Relaxed structures from a DFT study of an adlayer of CN on Co(0001)

They can include metastable forms and reference structures, such as a clean host or a free molecule. Learned potentials proposed many of the starting structures, and made any amorphous part.

A slab (CCo64N, net moment 103.7 μB), relaxed in rev-vdW-DF2 with the first 32 atoms held:
66
Lattice="9.913 0 0 -4.9565 8.5849 0 0 0 22.5" pbc="T T F"
Co 0 1.431 6
Co 2.478 1.431 6
Co 4.957 1.431 6
Co 7.435 1.431 6
Co -1.239 3.577 6
Co 1.239 3.577 6
Co 3.717 3.577 6
Co 6.196 3.577 6
Co -2.478 5.723 6
Co 0 5.723 6
Co 2.478 5.723 6
Co 4.957 5.723 6
Co -3.717 7.87 6
Co -1.239 7.87 6
Co 1.239 7.87 6
Co 3.717 7.87 6
Co 1.239 0.715 8.001
Co 3.717 0.715 8.001
Co 6.196 0.715 8.001
Co 8.674 0.715 8.001
Co 0 2.862 8.001
Co 2.478 2.862 8.001
Co 4.957 2.862 8.001
Co 7.435 2.862 8.001
Co -1.239 5.008 8.001
Co 1.239 5.008 8.001
Co 3.717 5.008 8.001
Co 6.196 5.008 8.001
Co -2.478 7.154 8.001
Co 0 7.154 8.001
Co 2.478 7.154 8.001
Co 4.957 7.154 8.001
Co 0.001 1.433 10.033
Co 2.486 1.425 10.027
Co 4.968 1.424 10.026
Co 7.449 1.42 10.036
Co 1.244 3.574 10.039
Co 3.726 3.574 10.027
Co 6.209 3.558 10.014
Co -2.467 5.717 10.048
Co 2.477 5.721 10.033
Co -1.216 7.867 10.014
Co 1.256 7.863 10.036
Co -1.234 3.589 10.055
Co -0.008 5.713 10.055
Co 4.958 5.731 10.054
Co -3.723 7.864 10.054
Co 3.744 7.854 10.07
Co 3.728 0.727 11.958
Co 6.204 0.711 11.974
Co 8.691 0.705 11.983
Co 1.233 0.763 11.966
Co 4.952 2.846 11.958
Co 7.446 2.825 11.972
Co -0.004 2.874 11.979
Co 2.48 2.861 11.974
Co 6.12 4.912 11.963
Co 1.227 5.005 11.979
Co 3.673 4.989 11.966
Co 2.496 7.145 11.983
Co 0.037 7.163 11.972
Co -2.433 7.267 11.963
Co -1.244 5.011 12.111
Co 4.992 7.133 12.128
C -2.512 5.743 13.301
N -3.59 6.365 13.465

A slab (CCo64N, net moment 103.8 μB), relaxed in rev-vdW-DF2 with the first 32 atoms held:
66
Lattice="9.913 0 0 -4.9565 8.5849 0 0 0 22.5" pbc="T T F"
Co 0 1.431 6
Co 2.478 1.431 6
Co 4.957 1.431 6
Co 7.435 1.431 6
Co -1.239 3.577 6
Co 1.239 3.577 6
Co 3.717 3.577 6
Co 6.196 3.577 6
Co -2.478 5.723 6
Co 0 5.723 6
Co 2.478 5.723 6
Co 4.957 5.723 6
Co -3.717 7.87 6
Co -1.239 7.87 6
Co 1.239 7.87 6
Co 3.717 7.87 6
Co 1.239 0.715 8.001
Co 3.717 0.715 8.001
Co 6.196 0.715 8.001
Co 8.674 0.715 8.001
Co 0 2.862 8.001
Co 2.478 2.862 8.001
Co 4.957 2.862 8.001
Co 7.435 2.862 8.001
Co -1.239 5.008 8.001
Co 1.239 5.008 8.001
Co 3.717 5.008 8.001
Co 6.196 5.008 8.001
Co -2.478 7.154 8.001
Co 0 7.154 8.001
Co 2.478 7.154 8.001
Co 4.957 7.154 8.001
Co 0.01 1.428 10.039
Co 4.96 1.411 10.013
Co 7.443 1.427 10.028
Co -1.223 3.574 10.036
Co 3.721 3.571 10.045
Co -0.003 5.715 10.033
Co 2.47 5.723 10.014
Co -3.705 7.872 10.035
Co -1.241 7.857 10.032
Co 1.242 7.862 10.028
Co 3.726 7.865 10.028
Co 2.489 1.448 10.064
Co 1.264 3.566 10.064
Co 6.207 3.583 10.06
Co -2.488 5.708 10.052
Co 4.974 5.717 10.059
Co 1.253 0.726 11.978
Co 3.715 0.664 11.966
Co 6.21 0.698 11.96
Co 8.683 0.715 11.973
Co 5.017 2.75 11.97
Co 7.476 2.843 11.975
Co 0.021 2.858 11.98
Co -1.249 4.995 11.981
Co 1.2 5.023 11.966
Co 3.659 5.108 11.969
Co -2.491 7.141 11.978
Co -0.002 7.147 11.972
Co 2.475 7.165 11.96
Co 4.967 7.19 11.975
Co 2.51 2.877 12.114
Co 6.191 4.998 12.125
C 4.93 4.271 13.329
N 3.848 3.647 13.451

A slab (C2Co64N2, net moment 103.3 μB), relaxed in rev-vdW-DF2 with the first 32 atoms held:
68
Lattice="9.913 0 0 -4.9565 8.5849 0 0 0 22.5" pbc="T T F"
Co 0 1.431 6
Co 2.478 1.431 6
Co 4.957 1.431 6
Co 7.435 1.431 6
Co -1.239 3.577 6
Co 1.239 3.577 6
Co 3.717 3.577 6
Co 6.196 3.577 6
Co -2.478 5.723 6
Co 0 5.723 6
Co 2.478 5.723 6
Co 4.957 5.723 6
Co -3.717 7.87 6
Co -1.239 7.87 6
Co 1.239 7.87 6
Co 3.717 7.87 6
Co 1.239 0.715 8.001
Co 3.717 0.715 8.001
Co 6.196 0.715 8.001
Co 8.674 0.715 8.001
Co 0 2.862 8.001
Co 2.478 2.862 8.001
Co 4.957 2.862 8.001
Co 7.435 2.862 8.001
Co -1.239 5.008 8.001
Co 1.239 5.008 8.001
Co 3.717 5.008 8.001
Co 6.196 5.008 8.001
Co -2.478 7.154 8.001
Co 0 7.154 8.001
Co 2.478 7.154 8.001
Co 4.957 7.154 8.001
Co 0.009 1.418 10.022
Co 2.48 1.43 10.018
Co 4.966 1.418 10.022
Co 7.437 1.43 10.018
Co -1.233 3.559 10.011
Co 1.241 3.59 10.037
Co 3.723 3.559 10.011
Co 6.197 3.59 10.037
Co -0.001 5.716 10.043
Co 4.956 5.717 10.043
Co -3.68 7.857 10.035
Co -1.239 7.86 10.049
Co 1.276 7.857 10.035
Co 3.717 7.861 10.049
Co -2.498 5.724 10.07
Co 2.459 5.725 10.07
Co 1.258 0.717 11.956
Co 6.214 0.717 11.956
Co 3.71 0.76 11.958
Co 8.666 0.761 11.958
Co 0.003 2.827 11.962
Co 4.959 2.827 11.962
Co 2.457 2.858 11.951
Co 7.413 2.858 11.951
Co -1.335 4.909 11.96
Co 3.621 4.907 11.959
Co 0.055 7.262 11.962
Co 5.011 7.263 11.963
Co 1.177 4.99 12.092
Co 6.133 4.99 12.091
Co -2.416 7.151 12.109
Co 2.541 7.152 12.11
C -0.063 5.737 13.305
C 4.891 5.736 13.304
N -1.128 6.381 13.458
N 3.827 6.382 13.456

A slab (C2Co64N2, net moment 103.9 μB), relaxed in rev-vdW-DF2 with the first 32 atoms held:
68
Lattice="9.913 0 0 -4.9565 8.5849 0 0 0 22.5" pbc="T T F"
Co 0 1.431 6
Co 2.478 1.431 6
Co 4.957 1.431 6
Co 7.435 1.431 6
Co -1.239 3.577 6
Co 1.239 3.577 6
Co 3.717 3.577 6
Co 6.196 3.577 6
Co -2.478 5.723 6
Co 0 5.723 6
Co 2.478 5.723 6
Co 4.957 5.723 6
Co -3.717 7.87 6
Co -1.239 7.87 6
Co 1.239 7.87 6
Co 3.717 7.87 6
Co 1.239 0.715 8.001
Co 3.717 0.715 8.001
Co 6.196 0.715 8.001
Co 8.674 0.715 8.001
Co 0 2.862 8.001
Co 2.478 2.862 8.001
Co 4.957 2.862 8.001
Co 7.435 2.862 8.001
Co -1.239 5.008 8.001
Co 1.239 5.008 8.001
Co 3.717 5.008 8.001
Co 6.196 5.008 8.001
Co -2.478 7.154 8.001
Co 0 7.154 8.001
Co 2.478 7.154 8.001
Co 4.957 7.154 8.001
Co 2.493 1.436 10.008
Co 4.962 1.434 10.025
Co 7.43 1.436 10.009
Co 3.722 3.585 10.023
Co 6.2 3.583 10.023
Co -2.481 5.725 10.009
Co 0.005 5.73 10.047
Co 2.489 5.724 10.01
Co 4.962 5.748 10.047
Co -3.724 7.868 10.05
Co -1.219 7.863 10.044
Co 1.229 7.862 10.045
Co 3.733 7.87 10.048
Co 0.005 1.451 10.053
Co -1.213 3.561 10.074
Co 1.22 3.56 10.077
Co -2.475 7.152 11.94
Co 2.482 7.152 11.939
Co 1.344 0.721 11.967
Co 3.739 0.707 11.952
Co 6.183 0.706 11.953
Co 8.58 0.719 11.969
Co 2.523 2.861 11.965
Co 4.96 2.861 11.963
Co 7.397 2.859 11.964
Co -1.338 4.99 11.972
Co 1.344 4.992 11.975
Co 3.736 5.015 11.957
Co 6.184 5.014 11.958
Co 0 7.15 12.102
Co 4.963 7.167 12.12
Co 0.003 2.867 12.462
C 0.011 1.236 13.363
C -0.003 4.485 13.382
N 0.005 5.733 13.481
N 4.955 8.579 13.509

A slab (C2Co64N2, net moment 103.5 μB), relaxed in rev-vdW-DF2 with the first 32 atoms held:
68
Lattice="9.913 0 0 -4.9565 8.5849 0 0 0 22.5" pbc="T T F"
Co 0 1.431 6
Co 2.478 1.431 6
Co 4.957 1.431 6
Co 7.435 1.431 6
Co -1.239 3.577 6
Co 1.239 3.577 6
Co 3.717 3.577 6
Co 6.196 3.577 6
Co -2.478 5.723 6
Co 0 5.723 6
Co 2.478 5.723 6
Co 4.957 5.723 6
Co -3.717 7.87 6
Co -1.239 7.87 6
Co 1.239 7.87 6
Co 3.717 7.87 6
Co 1.239 0.715 8.001
Co 3.717 0.715 8.001
Co 6.196 0.715 8.001
Co 8.674 0.715 8.001
Co 0 2.862 8.001
Co 2.478 2.862 8.001
Co 4.957 2.862 8.001
Co 7.435 2.862 8.001
Co -1.239 5.008 8.001
Co 1.239 5.008 8.001
Co 3.717 5.008 8.001
Co 6.196 5.008 8.001
Co -2.478 7.154 8.001
Co 0 7.154 8.001
Co 2.478 7.154 8.001
Co 4.957 7.154 8.001
Co 0.009 1.426 10.049
Co 2.477 1.416 10.046
Co 4.967 1.428 10.012
Co 7.449 1.422 10.022
Co -1.247 3.603 10.027
Co 1.242 3.581 10.043
Co 3.733 3.585 10.001
Co 6.208 3.566 10.001
Co -2.47 5.727 10.05
Co 2.459 5.713 10.046
Co 4.96 5.742 10.048
Co -1.218 7.862 10.007
Co 1.253 7.863 10.035
Co 0.002 5.705 10.067
Co 3.736 7.847 10.06
Co -3.728 7.892 10.082
Co 3.772 0.697 11.943
Co 4.966 2.847 11.933
Co 7.427 2.825 11.948
Co 3.7 5.013 11.949
Co 6.205 0.71 11.965
Co 8.655 0.67 11.963
Co 2.597 2.843 11.962
Co -0.119 2.851 11.959
Co 6.123 4.917 11.959
Co 2.485 7.134 11.981
Co 0.042 7.15 11.969
Co -2.434 7.284 11.964
Co 1.239 0.805 12.109
Co -1.276 5.034 12.099
Co 1.227 4.999 12.095
Co 4.989 7.149 12.123
C 1.235 3.559 13.302
C -2.536 5.764 13.306
N 1.239 2.314 13.47
N -3.611 6.392 13.461

A slab (C2Co64N2, net moment 103.7 μB), relaxed in rev-vdW-DF2 with the first 32 atoms held:
68
Lattice="9.913 0 0 -4.9565 8.5849 0 0 0 22.5" pbc="T T F"
Co 0 1.431 6
Co 2.478 1.431 6
Co 4.957 1.431 6
Co 7.435 1.431 6
Co -1.239 3.577 6
Co 1.239 3.577 6
Co 3.717 3.577 6
Co 6.196 3.577 6
Co -2.478 5.723 6
Co 0 5.723 6
Co 2.478 5.723 6
Co 4.957 5.723 6
Co -3.717 7.87 6
Co -1.239 7.87 6
Co 1.239 7.87 6
Co 3.717 7.87 6
Co 1.239 0.715 8.001
Co 3.717 0.715 8.001
Co 6.196 0.715 8.001
Co 8.674 0.715 8.001
Co 0 2.862 8.001
Co 2.478 2.862 8.001
Co 4.957 2.862 8.001
Co 7.435 2.862 8.001
Co -1.239 5.008 8.001
Co 1.239 5.008 8.001
Co 3.717 5.008 8.001
Co 6.196 5.008 8.001
Co -2.478 7.154 8.001
Co 0 7.154 8.001
Co 2.478 7.154 8.001
Co 4.957 7.154 8.001
Co 0 1.43 10.015
Co 2.481 1.436 10.045
Co 4.964 1.429 10.014
Co 7.44 1.454 10.048
Co 1.254 3.574 10.036
Co 3.711 3.571 10.036
Co 0.013 5.728 10.006
Co 2.483 5.726 10.026
Co 4.952 5.728 10.007
Co 1.242 7.879 10.023
Co 3.721 7.877 10.023
Co -1.244 3.573 10.055
Co 6.209 3.574 10.053
Co -2.475 5.742 10.063
Co -1.259 7.849 10.074
Co -3.693 7.851 10.072
Co 0.016 2.855 11.949
Co 4.947 2.855 11.949
Co 1.152 0.676 11.977
Co 3.813 0.677 11.976
Co 6.21 0.725 11.958
Co 8.668 0.724 11.96
Co -1.132 5.012 11.97
Co 1.26 5.002 11.954
Co 3.704 5 11.953
Co 6.099 5.011 11.971
Co 0.053 7.147 11.959
Co 4.909 7.145 11.958
Co 2.481 7.157 11.962
Co 2.479 2.88 12.078
Co 7.441 2.876 12.118
Co -2.476 7.176 12.415
C 2.481 1.502 13.323
C -2.47 5.549 13.37
N 2.476 0.266 13.523
N -2.475 4.305 13.494

A slab (C3Co64N3, net moment 103 μB), relaxed in rev-vdW-DF2 with the first 32 atoms held:
70
Lattice="9.913 0 0 -4.9565 8.5849 0 0 0 22.5" pbc="T T F"
Co 0 1.431 6
Co 2.478 1.431 6
Co 4.957 1.431 6
Co 7.435 1.431 6
Co -1.239 3.577 6
Co 1.239 3.577 6
Co 3.717 3.577 6
Co 6.196 3.577 6
Co -2.478 5.723 6
Co 0 5.723 6
Co 2.478 5.723 6
Co 4.957 5.723 6
Co -3.717 7.87 6
Co -1.239 7.87 6
Co 1.239 7.87 6
Co 3.717 7.87 6
Co 1.239 0.715 8.001
Co 3.717 0.715 8.001
Co 6.196 0.715 8.001
Co 8.674 0.715 8.001
Co 0 2.862 8.001
Co 2.478 2.862 8.001
Co 4.957 2.862 8.001
Co 7.435 2.862 8.001
Co -1.239 5.008 8.001
Co 1.239 5.008 8.001
Co 3.717 5.008 8.001
Co 6.196 5.008 8.001
Co -2.478 7.154 8.001
Co 0 7.154 8.001
Co 2.478 7.154 8.001
Co 4.957 7.154 8.001
Co -0.014 1.417 10.037
Co 2.473 1.431 9.988
Co 4.977 1.421 10.037
Co -1.246 3.576 10.044
Co 1.247 3.582 9.987
Co 3.725 3.569 9.988
Co 6.194 3.609 10.017
Co -0.024 5.701 10.016
Co 2.478 5.743 10.036
Co 4.965 5.728 10.045
Co -3.685 7.856 10.017
Co -1.233 7.862 10.045
Co 7.422 1.413 10.072
Co -2.475 5.724 10.082
Co 1.263 7.864 10.074
Co 3.712 7.89 10.072
Co 1.257 0.71 11.926
Co 2.481 2.86 11.908
Co 4.954 2.879 11.926
Co 1.23 4.995 11.925
Co 3.683 0.823 11.958
Co 0.115 2.841 11.956
Co 7.304 2.842 11.959
Co 3.646 4.924 11.955
Co 0.082 7.045 11.958
Co 5.009 7.275 11.956
Co 6.14 0.657 12.099
Co 8.658 0.791 12.1
Co -1.253 4.959 12.084
Co 6.166 5.045 12.084
Co 2.557 7.134 12.097
Co -2.432 7.165 12.083
C -1.245 3.524 13.307
C 4.917 5.757 13.307
C -1.193 7.884 13.307
N -1.252 2.279 13.46
N 3.843 6.384 13.465
N -0.112 8.501 13.463

A slab (C3Co64N3, net moment 102.8 μB), relaxed in rev-vdW-DF2 with the first 32 atoms held:
70
Lattice="9.913 0 0 -4.9565 8.5849 0 0 0 22.5" pbc="T T F"
Co 0 1.431 6
Co 2.478 1.431 6
Co 4.957 1.431 6
Co 7.435 1.431 6
Co -1.239 3.577 6
Co 1.239 3.577 6
Co 3.717 3.577 6
Co 6.196 3.577 6
Co -2.478 5.723 6
Co 0 5.723 6
Co 2.478 5.723 6
Co 4.957 5.723 6
Co -3.717 7.87 6
Co -1.239 7.87 6
Co 1.239 7.87 6
Co 3.717 7.87 6
Co 1.239 0.715 8.001
Co 3.717 0.715 8.001
Co 6.196 0.715 8.001
Co 8.674 0.715 8.001
Co 0 2.862 8.001
Co 2.478 2.862 8.001
Co 4.957 2.862 8.001
Co 7.435 2.862 8.001
Co -1.239 5.008 8.001
Co 1.239 5.008 8.001
Co 3.717 5.008 8.001
Co 6.196 5.008 8.001
Co -2.478 7.154 8.001
Co 0 7.154 8.001
Co 2.478 7.154 8.001
Co 4.957 7.154 8.001
Co 0.021 1.415 10.006
Co 4.955 1.419 10.048
Co 7.414 1.422 10.008
Co -1.232 3.6 10.005
Co 1.254 3.584 10.024
Co 3.689 3.576 10.022
Co 6.183 3.582 10.024
Co -0.007 5.731 10.048
Co 2.494 5.75 10.021
Co 4.973 5.697 10.02
Co -3.705 7.871 10.049
Co -1.238 7.868 10.021
Co 3.72 7.855 10.024
Co 2.457 1.436 10.068
Co -2.474 5.698 10.069
Co 1.257 7.885 10.067
Co 8.671 0.772 11.906
Co -0.045 2.828 11.904
Co 7.487 2.84 11.905
Co 3.717 5.008 11.942
Co 3.655 0.691 11.96
Co 4.828 2.833 11.961
Co 1.282 5.132 11.957
Co -2.426 7.11 11.961
Co 5.043 7.055 11.959
Co 0.01 7.221 11.961
Co 1.22 0.651 12.102
Co 6.155 0.765 12.102
Co 2.45 2.862 12.078
Co -1.175 5.02 12.102
Co 6.208 4.982 12.076
Co 2.494 7.179 12.076
C 6.188 3.547 13.296
C 1.211 3.601 13.294
C 3.748 7.88 13.296
N 6.19 2.302 13.459
N 0.133 4.222 13.46
N 4.827 8.502 13.458

A slab (C3Co64N3, net moment 102.9 μB), relaxed in rev-vdW-DF2 with the first 32 atoms held:
70
Lattice="9.913 0 0 -4.9565 8.5849 0 0 0 22.5" pbc="T T F"
Co 0 1.431 6
Co 2.478 1.431 6
Co 4.957 1.431 6
Co 7.435 1.431 6
Co -1.239 3.577 6
Co 1.239 3.577 6
Co 3.717 3.577 6
Co 6.196 3.577 6
Co -2.478 5.723 6
Co 0 5.723 6
Co 2.478 5.723 6
Co 4.957 5.723 6
Co -3.717 7.87 6
Co -1.239 7.87 6
Co 1.239 7.87 6
Co 3.717 7.87 6
Co 1.239 0.715 8.001
Co 3.717 0.715 8.001
Co 6.196 0.715 8.001
Co 8.674 0.715 8.001
Co 0 2.862 8.001
Co 2.478 2.862 8.001
Co 4.957 2.862 8.001
Co 7.435 2.862 8.001
Co -1.239 5.008 8.001
Co 1.239 5.008 8.001
Co 3.717 5.008 8.001
Co 6.196 5.008 8.001
Co -2.478 7.154 8.001
Co 0 7.154 8.001
Co 2.478 7.154 8.001
Co 4.957 7.154 8.001
Co -0.007 1.403 10.008
Co 4.96 1.43 10.049
Co 2.48 1.453 10.037
Co -1.231 3.591 10.021
Co 1.247 3.569 10.024
Co 3.693 3.604 10.047
Co 6.192 3.575 10.035
Co -0.012 5.727 10.03
Co 2.499 5.726 10.022
Co -3.698 7.868 10.006
Co -1.245 7.869 10.012
Co 1.229 7.901 10.019
Co 3.727 7.864 10.029
Co 7.442 1.403 10.053
Co -2.474 5.696 10.065
Co 4.97 5.698 10.067
Co 1.268 0.694 11.946
Co -0.054 2.766 11.925
Co 7.507 2.809 11.933
Co 1.238 5.079 11.93
Co -0.015 7.208 11.939
Co 2.372 7.159 11.938
Co 3.673 0.691 11.955
Co 4.825 2.85 11.961
Co -2.452 7.117 11.952
Co 5.096 7.117 11.957
Co 8.71 0.661 12.058
Co 6.159 0.765 12.103
Co 2.459 2.874 12.077
Co -1.181 5.014 12.104
Co 6.242 4.953 12.085
Co 3.727 5.074 12.091
C 6.196 3.518 13.311
C 1.201 3.577 13.297
C 3.738 7.826 13.293
N 3.709 6.582 13.449
N 6.171 2.272 13.456
N 0.122 4.194 13.464

A slab (C3Co64N3, net moment 103.2 μB), relaxed in rev-vdW-DF2 with the first 32 atoms held:
70
Lattice="9.913 0 0 -4.9565 8.5849 0 0 0 22.5" pbc="T T F"
Co 0 1.431 6
Co 2.478 1.431 6
Co 4.957 1.431 6
Co 7.435 1.431 6
Co -1.239 3.577 6
Co 1.239 3.577 6
Co 3.717 3.577 6
Co 6.196 3.577 6
Co -2.478 5.723 6
Co 0 5.723 6
Co 2.478 5.723 6
Co 4.957 5.723 6
Co -3.717 7.87 6
Co -1.239 7.87 6
Co 1.239 7.87 6
Co 3.717 7.87 6
Co 1.239 0.715 8.001
Co 3.717 0.715 8.001
Co 6.196 0.715 8.001
Co 8.674 0.715 8.001
Co 0 2.862 8.001
Co 2.478 2.862 8.001
Co 4.957 2.862 8.001
Co 7.435 2.862 8.001
Co -1.239 5.008 8.001
Co 1.239 5.008 8.001
Co 3.717 5.008 8.001
Co 6.196 5.008 8.001
Co -2.478 7.154 8.001
Co 0 7.154 8.001
Co 2.478 7.154 8.001
Co 4.957 7.154 8.001
Co 0.004 1.431 10
Co 2.486 1.43 10.045
Co 4.955 1.433 10.006
Co 7.438 1.453 10.033
Co -1.247 3.571 10.032
Co 1.258 3.56 10.007
Co 3.706 3.587 10.047
Co 6.204 3.573 10.049
Co -2.489 5.744 10.048
Co 0.009 5.741 10.018
Co 2.487 5.726 10.029
Co 4.936 5.72 10.016
Co 1.227 7.876 10.039
Co 3.732 7.88 9.997
Co -1.241 7.831 10.11
Co -3.687 7.852 10.064
Co 8.673 0.739 11.935
Co 6.199 0.776 11.941
Co 0.002 2.852 11.924
Co 4.937 2.871 11.943
Co 1.19 4.927 11.924
Co -1.195 5.004 11.929
Co 4.939 7.157 11.938
Co 1.151 0.681 11.968
Co 3.824 0.668 11.975
Co 6.094 5.008 11.965
Co 2.521 7.271 11.952
Co 2.479 2.841 12.061
Co 7.44 2.88 12.114
Co 3.695 5.011 12.062
Co 0.097 7.137 12.095
Co -2.479 7.172 12.386
C 2.482 1.473 13.32
C 2.468 5.73 13.292
C -2.482 5.555 13.366
N 2.482 0.241 13.525
N -2.485 4.311 13.489
N 1.393 6.349 13.472

A slab (C4Co64N4, net moment 102.3 μB), relaxed in rev-vdW-DF2 with the first 32 atoms held:
72
Lattice="9.913 0 0 -4.9565 8.5849 0 0 0 22.5" pbc="T T F"
Co 0 1.431 6
Co 2.478 1.431 6
Co 4.957 1.431 6
Co 7.435 1.431 6
Co -1.239 3.577 6
Co 1.239 3.577 6
Co 3.717 3.577 6
Co 6.196 3.577 6
Co -2.478 5.723 6
Co 0 5.723 6
Co 2.478 5.723 6
Co 4.957 5.723 6
Co -3.717 7.87 6
Co -1.239 7.87 6
Co 1.239 7.87 6
Co 3.717 7.87 6
Co 1.239 0.715 8.001
Co 3.717 0.715 8.001
Co 6.196 0.715 8.001
Co 8.674 0.715 8.001
Co 0 2.862 8.001
Co 2.478 2.862 8.001
Co 4.957 2.862 8.001
Co 7.435 2.862 8.001
Co -1.239 5.008 8.001
Co 1.239 5.008 8.001
Co 3.717 5.008 8.001
Co 6.196 5.008 8.001
Co -2.478 7.154 8.001
Co 0 7.154 8.001
Co 2.478 7.154 8.001
Co 4.957 7.154 8.001
Co 0.006 1.39 10.03
Co 4.969 1.435 10.019
Co 2.458 1.451 10.05
Co -1.228 3.584 10.017
Co 1.24 3.575 10.023
Co 3.688 3.602 10.029
Co 6.194 3.576 10.023
Co -2.472 5.683 10.03
Co -0.02 5.744 10.05
Co 2.491 5.728 10.019
Co -3.706 7.877 10.017
Co -1.239 7.868 10.023
Co 1.209 7.895 10.029
Co 3.715 7.868 10.023
Co 7.443 1.403 10.05
Co 4.965 5.696 10.05
Co 3.706 0.798 11.929
Co -0.048 2.753 11.926
Co 7.502 2.813 11.931
Co 4.839 2.871 11.93
Co 1.228 5.09 11.929
Co -2.527 7.046 11.926
Co 5.024 7.105 11.931
Co 2.361 7.163 11.93
Co 1.289 0.678 12.082
Co 8.708 0.659 12.057
Co 6.191 0.777 12.084
Co 2.447 2.922 12.059
Co -1.189 4.971 12.083
Co 6.229 4.952 12.057
Co 3.713 5.07 12.084
Co -0.031 7.215 12.059
C 6.19 3.535 13.306
C 1.193 3.595 13.305
C 3.711 7.828 13.306
C -1.285 7.887 13.305
N 6.164 2.293 13.461
N 0.106 4.194 13.465
N 3.686 6.585 13.461
N -2.372 8.486 13.465

A slab (C4Co64N4, net moment 102.4 μB), relaxed in rev-vdW-DF2 with the first 32 atoms held:
72
Lattice="9.913 0 0 -4.9565 8.5849 0 0 0 22.5" pbc="T T F"
Co 0 1.431 6
Co 2.478 1.431 6
Co 4.957 1.431 6
Co 7.435 1.431 6
Co -1.239 3.577 6
Co 1.239 3.577 6
Co 3.717 3.577 6
Co 6.196 3.577 6
Co -2.478 5.723 6
Co 0 5.723 6
Co 2.478 5.723 6
Co 4.957 5.723 6
Co -3.717 7.87 6
Co -1.239 7.87 6
Co 1.239 7.87 6
Co 3.717 7.87 6
Co 1.239 0.715 8.001
Co 3.717 0.715 8.001
Co 6.196 0.715 8.001
Co 8.674 0.715 8.001
Co 0 2.862 8.001
Co 2.478 2.862 8.001
Co 4.957 2.862 8.001
Co 7.435 2.862 8.001
Co -1.239 5.008 8.001
Co 1.239 5.008 8.001
Co 3.717 5.008 8.001
Co 6.196 5.008 8.001
Co -2.478 7.154 8.001
Co 0 7.154 8.001
Co 2.478 7.154 8.001
Co 4.957 7.154 8.001
Co 0.015 1.413 10.006
Co 2.452 1.438 10.044
Co 7.405 1.417 10.005
Co -1.242 3.593 10.006
Co 1.25 3.578 10.017
Co 3.692 3.569 10.021
Co 6.185 3.588 10.017
Co -0.008 5.721 10.02
Co 2.494 5.747 10.009
Co 4.973 5.703 10.009
Co -1.246 7.869 10.027
Co 3.721 7.857 10.02
Co 4.966 1.42 10.075
Co -2.47 5.719 10.062
Co -3.696 7.869 10.055
Co 1.266 7.893 10.058
Co 8.646 0.77 11.906
Co -0.051 2.826 11.904
Co 7.453 2.811 11.903
Co 3.723 5.011 11.934
Co 1.287 5.108 11.926
Co 5.039 7.064 11.947
Co 0.084 7.162 11.929
Co 3.643 0.772 11.96
Co 4.872 2.885 11.961
Co 6.217 5.013 12.037
Co -2.436 7.119 12.046
Co 1.188 0.671 12.084
Co 2.451 2.865 12.056
Co -1.188 4.982 12.068
Co 2.53 7.162 12.063
Co 6.129 0.749 12.341
C 1.221 3.598 13.286
C 6.209 3.659 13.316
C -1.282 7.816 13.334
C 3.754 7.879 13.3
N 0.147 4.221 13.454
N 4.823 8.514 13.455
N 6.257 2.439 13.557
N -0.215 8.41 13.566

A slab (C4Co64N4, net moment 102.8 μB), relaxed in rev-vdW-DF2 with the first 32 atoms held:
72
Lattice="9.913 0 0 -4.9565 8.5849 0 0 0 22.5" pbc="T T F"
Co 0 1.431 6
Co 2.478 1.431 6
Co 4.957 1.431 6
Co 7.435 1.431 6
Co -1.239 3.577 6
Co 1.239 3.577 6
Co 3.717 3.577 6
Co 6.196 3.577 6
Co -2.478 5.723 6
Co 0 5.723 6
Co 2.478 5.723 6
Co 4.957 5.723 6
Co -3.717 7.87 6
Co -1.239 7.87 6
Co 1.239 7.87 6
Co 3.717 7.87 6
Co 1.239 0.715 8.001
Co 3.717 0.715 8.001
Co 6.196 0.715 8.001
Co 8.674 0.715 8.001
Co 0 2.862 8.001
Co 2.478 2.862 8.001
Co 4.957 2.862 8.001
Co 7.435 2.862 8.001
Co -1.239 5.008 8.001
Co 1.239 5.008 8.001
Co 3.717 5.008 8.001
Co 6.196 5.008 8.001
Co -2.478 7.154 8.001
Co 0 7.154 8.001
Co 2.478 7.154 8.001
Co 4.957 7.154 8.001
Co 0.022 1.446 10.046
Co 2.452 1.417 9.999
Co 4.946 1.427 10.03
Co 7.434 1.46 9.999
Co 1.237 3.588 10.03
Co 6.193 3.55 10.046
Co -2.489 5.72 10.029
Co 2.5 5.739 10.046
Co 4.931 5.71 9.999
Co -0.001 5.753 9.999
Co -1.242 7.843 10.046
Co 3.715 7.88 10.03
Co -1.234 3.562 10.052
Co 3.733 3.58 10.052
Co -3.702 7.872 10.052
Co 1.245 7.854 10.052
Co 3.578 0.658 11.933
Co 6.276 0.726 11.936
Co 8.655 0.865 11.933
Co 2.509 2.787 11.936
Co -1.16 5.019 11.936
Co 6.056 4.95 11.933
Co 1.219 5.158 11.933
Co 4.987 7.08 11.936
Co 1.193 0.657 12.084
Co 4.949 2.786 12.062
Co 0.062 2.906 12.062
Co 7.462 2.931 12.084
Co 3.671 4.95 12.084
Co -2.486 7.079 12.062
Co 0.027 7.224 12.084
Co 2.54 7.198 12.063
C 4.91 1.36 13.312
C 1.277 3.653 13.312
C -2.526 5.653 13.312
C 3.755 7.945 13.313
N 4.926 0.115 13.448
N 2.363 4.26 13.448
N -2.509 4.409 13.448
N 4.84 8.554 13.449
